Relaxed surfaces of Na2Ni3Ge5 (Ibam)

Miller indices refer to the conventional cell with roughly a = 9.9 Å, b = 11.5 Å, c = 5.8 Å. A slab's termination, or an adsorbate's site, needn't be the most stable one. Unless it was free, the lattice is the bulk crystal's, which may come from another functional.

A (010) slab with H added as an adsorbate (20 Ge, 1 H, 8 Na and 12 Ni atoms), relaxed in RPBE with the first 32 atoms held:
41
Lattice="5.6821 0 0 0 9.7783 0 0 0 28.1574" pbc="T T F"
Ge 1.421 0 6.691
Ge 4.262 0 6.691
Na 2.841 2.776 7.69
Na 0 7.002 7.69
Ni 0 1.424 7.997
Ni 2.841 8.354 7.997
Ge 0 3.558 8.764
Ge 2.841 6.22 8.764
Ge 1.421 0 9.434
Ge 4.262 0 9.434
Ni 1.421 4.889 10.055
Ni 4.262 4.889 10.055
Ge 2.841 3.134 10.925
Ge 0 6.644 10.925
Ni 2.841 0.784 11.289
Ni 0 8.994 11.289
Na 0 2.252 11.497
Na 2.841 7.526 11.497
Ge 1.421 4.889 12.566
Ge 4.262 4.889 12.566
Ge 1.421 0 13.091
Ge 4.262 0 13.091
Na 2.841 2.637 14.16
Na 0 7.141 14.16
Ni 0 4.105 14.369
Ni 2.841 5.673 14.369
Ge 0 1.755 14.732
Ge 2.841 8.023 14.732
Ni 1.421 0 15.603
Ni 4.262 0 15.603
Ge 1.421 4.889 16.223
Ge 4.262 4.889 16.223
Ge 2.835 1.377 16.857
Ge 0.036 8.46 16.922
Ni 0.057 6.296 17.618
Ni 2.758 3.488 17.711
Na 5.626 2.196 17.893
Na 2.89 7.822 17.917
H 1.667 3.421 18.935
Ge 4.214 5.05 18.896
Ge 1.581 5.214 19.162

A (010) slab with H added as an adsorbate (20 Ge, 1 H, 8 Na and 12 Ni atoms), relaxed in RPBE with the first 32 atoms held:
41
Lattice="5.6821 0 0 0 9.7783 0 0 0 28.1574" pbc="T T F"
Ge 1.421 0 6.691
Ge 4.262 0 6.691
Na 2.841 2.776 7.69
Na 0 7.002 7.69
Ni 0 1.424 7.997
Ni 2.841 8.354 7.997
Ge 0 3.558 8.764
Ge 2.841 6.22 8.764
Ge 1.421 0 9.434
Ge 4.262 0 9.434
Ni 1.421 4.889 10.055
Ni 4.262 4.889 10.055
Ge 2.841 3.134 10.925
Ge 0 6.644 10.925
Ni 2.841 0.784 11.289
Ni 0 8.994 11.289
Na 0 2.252 11.497
Na 2.841 7.526 11.497
Ge 1.421 4.889 12.566
Ge 4.262 4.889 12.566
Ge 1.421 0 13.091
Ge 4.262 0 13.091
Na 2.841 2.637 14.16
Na 0 7.141 14.16
Ni 0 4.105 14.369
Ni 2.841 5.673 14.369
Ge 0 1.755 14.732
Ge 2.841 8.023 14.732
Ni 1.421 0 15.603
Ni 4.262 0 15.603
Ge 1.421 4.889 16.223
Ge 4.262 4.889 16.223
Ge 0 8.433 16.867
Ge 2.841 1.112 17.196
Ni 2.841 3.435 17.594
Ni 0 6.291 17.656
Na 0 2.071 17.977
Na 2.841 7.733 18.093
H 2.841 0.32 18.622
Ge 1.441 4.851 18.943
Ge 4.241 4.851 18.943

A (010) slab with H added as an adsorbate (20 Ge, 1 H, 8 Na and 12 Ni atoms), relaxed in RPBE with the first 32 atoms held:
41
Lattice="5.6821 0 0 0 9.7783 0 0 0 28.1574" pbc="T T F"
Ge 1.421 0 6.691
Ge 4.262 0 6.691
Na 2.841 2.776 7.69
Na 0 7.002 7.69
Ni 0 1.424 7.997
Ni 2.841 8.354 7.997
Ge 0 3.558 8.764
Ge 2.841 6.22 8.764
Ge 1.421 0 9.434
Ge 4.262 0 9.434
Ni 1.421 4.889 10.055
Ni 4.262 4.889 10.055
Ge 2.841 3.134 10.925
Ge 0 6.644 10.925
Ni 2.841 0.784 11.289
Ni 0 8.994 11.289
Na 0 2.252 11.497
Na 2.841 7.526 11.497
Ge 1.421 4.889 12.566
Ge 4.262 4.889 12.566
Ge 1.421 0 13.091
Ge 4.262 0 13.091
Na 2.841 2.637 14.16
Na 0 7.141 14.16
Ni 0 4.105 14.369
Ni 2.841 5.673 14.369
Ge 0 1.755 14.732
Ge 2.841 8.023 14.732
Ni 1.421 0 15.603
Ni 4.262 0 15.603
Ge 1.421 4.889 16.223
Ge 4.262 4.889 16.223
Ge 2.838 1.349 16.895
Ge 5.675 8.393 16.872
Ni 2.829 3.51 17.57
Ni 0.004 6.253 17.684
Na 5.656 2.226 17.965
Na 2.826 7.793 17.959
Ge 1.493 4.925 18.95
Ge 4.081 5.215 19.127
H 4.585 3.972 20.004

A (010) slab with OH added as an adsorbate (20 Ge, 1 H, 8 Na, 12 Ni and 1 O atoms), relaxed in RPBE with the first 32 atoms held:
42
Lattice="5.6821 0 0 0 9.7783 0 0 0 28.1574" pbc="T T F"
Ge 1.421 0 6.691
Ge 4.262 0 6.691
Na 2.841 2.776 7.69
Na 0 7.002 7.69
Ni 0 1.424 7.997
Ni 2.841 8.354 7.997
Ge 0 3.558 8.764
Ge 2.841 6.22 8.764
Ge 1.421 0 9.434
Ge 4.262 0 9.434
Ni 1.421 4.889 10.055
Ni 4.262 4.889 10.055
Ge 2.841 3.134 10.925
Ge 0 6.644 10.925
Ni 2.841 0.784 11.289
Ni 0 8.994 11.289
Na 0 2.252 11.497
Na 2.841 7.526 11.497
Ge 1.421 4.889 12.566
Ge 4.262 4.889 12.566
Ge 1.421 0 13.091
Ge 4.262 0 13.091
Na 2.841 2.637 14.16
Na 0 7.141 14.16
Ni 0 4.105 14.369
Ni 2.841 5.673 14.369
Ge 0 1.755 14.732
Ge 2.841 8.023 14.732
Ni 1.421 0 15.603
Ni 4.262 0 15.603
Ge 1.421 4.889 16.223
Ge 4.262 4.889 16.223
Ge 0.007 8.408 16.846
Ge 2.852 1.208 17.095
Ni 2.826 3.479 17.612
Ni 0.001 6.287 17.657
Na 5.64 2.027 18.016
Na 2.854 7.815 18.324
O 3.123 0.293 18.819
Ge 1.408 4.842 18.971
Ge 4.245 4.862 18.952
H 2.883 0.916 19.526

A (010) slab with OH added as an adsorbate (20 Ge, 1 H, 8 Na, 12 Ni and 1 O atoms), relaxed in RPBE with the first 32 atoms held:
42
Lattice="5.6821 0 0 0 9.7783 0 0 0 28.1574" pbc="T T F"
Ge 1.421 0 6.691
Ge 4.262 0 6.691
Na 2.841 2.776 7.69
Na 0 7.002 7.69
Ni 0 1.424 7.997
Ni 2.841 8.354 7.997
Ge 0 3.558 8.764
Ge 2.841 6.22 8.764
Ge 1.421 0 9.434
Ge 4.262 0 9.434
Ni 1.421 4.889 10.055
Ni 4.262 4.889 10.055
Ge 2.841 3.134 10.925
Ge 0 6.644 10.925
Ni 2.841 0.784 11.289
Ni 0 8.994 11.289
Na 0 2.252 11.497
Na 2.841 7.526 11.497
Ge 1.421 4.889 12.566
Ge 4.262 4.889 12.566
Ge 1.421 0 13.091
Ge 4.262 0 13.091
Na 2.841 2.637 14.16
Na 0 7.141 14.16
Ni 0 4.105 14.369
Ni 2.841 5.673 14.369
Ge 0 1.755 14.732
Ge 2.841 8.023 14.732
Ni 1.421 0 15.603
Ni 4.262 0 15.603
Ge 1.421 4.889 16.223
Ge 4.262 4.889 16.223
Ge 2.841 1.377 16.872
Ge 0 8.4 16.867
Ni 2.841 3.53 17.634
Ni 0 6.265 17.719
Na 2.841 7.817 17.907
Na 0 1.953 17.95
Ge 1.465 4.936 19.039
Ge 4.217 4.936 19.039
O 0 3.438 19.732
H 0 3.398 20.705

A (010) slab with OH added as an adsorbate (20 Ge, 1 H, 8 Na, 12 Ni and 1 O atoms), relaxed in RPBE with the first 32 atoms held:
42
Lattice="5.6821 0 0 0 9.7783 0 0 0 28.1574" pbc="T T F"
Ge 1.421 0 6.691
Ge 4.262 0 6.691
Na 2.841 2.776 7.69
Na 0 7.002 7.69
Ni 0 1.424 7.997
Ni 2.841 8.354 7.997
Ge 0 3.558 8.764
Ge 2.841 6.22 8.764
Ge 1.421 0 9.434
Ge 4.262 0 9.434
Ni 1.421 4.889 10.055
Ni 4.262 4.889 10.055
Ge 2.841 3.134 10.925
Ge 0 6.644 10.925
Ni 2.841 0.784 11.289
Ni 0 8.994 11.289
Na 0 2.252 11.497
Na 2.841 7.526 11.497
Ge 1.421 4.889 12.566
Ge 4.262 4.889 12.566
Ge 1.421 0 13.091
Ge 4.262 0 13.091
Na 2.841 2.637 14.16
Na 0 7.141 14.16
Ni 0 4.105 14.369
Ni 2.841 5.673 14.369
Ge 0 1.755 14.732
Ge 2.841 8.023 14.732
Ni 1.421 0 15.603
Ni 4.262 0 15.603
Ge 1.421 4.889 16.223
Ge 4.262 4.889 16.223
Ge 0 8.413 16.865
Ge 2.841 1.223 17.094
Ni 2.841 3.51 17.586
Ni 0 6.279 17.659
Na 2.841 7.424 17.788
Na 0 1.788 18.471
O 2.841 0.721 18.97
Ge 1.362 4.766 18.975
Ge 4.32 4.766 18.975
H 2.841 9.551 19.185

A (010) slab (20 Ge, 8 Na and 12 Ni atoms), relaxed in RPBE with the first 32 atoms held:
40
Lattice="5.6821 0 0 0 9.7783 0 0 0 28.1574" pbc="T T F"
Ge 1.421 0 6.691
Ge 4.262 0 6.691
Na 2.841 2.776 7.69
Na 0 7.002 7.69
Ni 0 1.424 7.997
Ni 2.841 8.354 7.997
Ge 0 3.558 8.764
Ge 2.841 6.22 8.764
Ge 1.421 0 9.434
Ge 4.262 0 9.434
Ni 1.421 4.889 10.055
Ni 4.262 4.889 10.055
Ge 2.841 3.134 10.925
Ge 0 6.644 10.925
Ni 2.841 0.784 11.289
Ni 0 8.994 11.289
Na 0 2.252 11.497
Na 2.841 7.526 11.497
Ge 1.421 4.889 12.566
Ge 4.262 4.889 12.566
Ge 1.421 0 13.091
Ge 4.262 0 13.091
Na 2.841 2.637 14.16
Na 0 7.141 14.16
Ni 0 4.105 14.369
Ni 2.841 5.673 14.369
Ge 0 1.755 14.732
Ge 2.841 8.023 14.732
Ni 1.421 0 15.603
Ni 4.262 0 15.603
Ge 1.421 4.889 16.223
Ge 4.262 4.889 16.223
Ge 2.841 1.336 16.893
Ge 0 8.444 16.895
Ni 2.841 3.473 17.653
Ni 5.681 6.306 17.653
Na 0 2.102 17.963
Na 2.841 7.668 17.967
Ge 1.422 4.893 18.974
Ge 4.262 4.891 18.975
